Hexagonal La6InGa from first principles

La6InGa was built from La3Ga (P63/mmc; itself a constructed crystal) by replacing 50% of the Ga by In in an ordered pattern.

Structure relaxed by r2SCAN in the program VASP. Also run on that structure: the hybrid HSE06 (VASP). Relaxed separately: PBEsol (VASP) and the machine-learned potential PET-MAD-S 1.6.

Computing times, on virtual CPUs of a shared Intel Xeon server
Method | k-points | One run
r2SCAN (VASP) | 7×7×8 | 2.6 min on 16 CPUs
PBEsol (VASP) | 7×7×8 | 5.5 min on 2 CPUs
MS2 (VASP) | 7×7×8 | 8.6 min on 2 CPUs
HLE17 (VASP) | 7×7×8 | 16 min on 2 CPUs
HSE06 (VASP) | 6×6×6 | 59 min on 16 CPUs
PET-MAD-S 1.6 | n/a | under 1 s on 1 CPU
One run is the wall time to compute the 8-atom cell from scratch, at fixed geometry with those k-points, plus any analysis of its bands, orbitals and charges, which differs between methods. HSE06 (VASP) takes its exact exchange from every second k-point along each axis.

HSE06 tends to make a metal's bands too wide and its moments too large, so a GGA is often nearer to measurement. The density of states is a broadened average over interpolated bands, and can be 20% or more from the value at the Fermi level itself. The k-mesh alone can make changes of about 3% in the density of states, so its trend here is hardly resolved.

The crystal is hexagonal (P-6m2). Its primitive cell in extended XYZ format, in Å:
8
Lattice="7.2607 0 0 -3.6304 6.288 0 0 0 5.5048" pbc="T T T"
In 0 4.192 4.129
Ga 3.63 2.096 1.376
La 3.63 3.98 4.129
La 0 2.266 1.376
La -1.668 5.155 1.376
La 5.262 1.154 4.129
La 1.999 1.154 4.129
La 1.668 5.155 1.376

Method | Formation energy (eV/atom) | Volume per atom (Å³) | Density of states at E_F (states/eV per atom)
r2SCAN | −0.367 | 31.42 | 1.17
HSE06 | n/a | n/a | 0.92
PBEsol | −0.304 | 29.56 | 1.22
PET-MAD-S 1.6 | −0.358 | 31.09 | n/a

It has no band gap in r2SCAN, and the states at the Fermi level are mainly La d. It has none in HSE06 either. HLE17 in the program VASP disagrees on the density of states at E_F, giving 2.24 states/eV per atom. r2SCAN in the program GPAW has no result, as it didn't converge within the allowed steps.

At 0 K, PET-MAD-S 1.6 finds it unstable, with imaginary vibration at the zone centre (down to 44i cm⁻¹).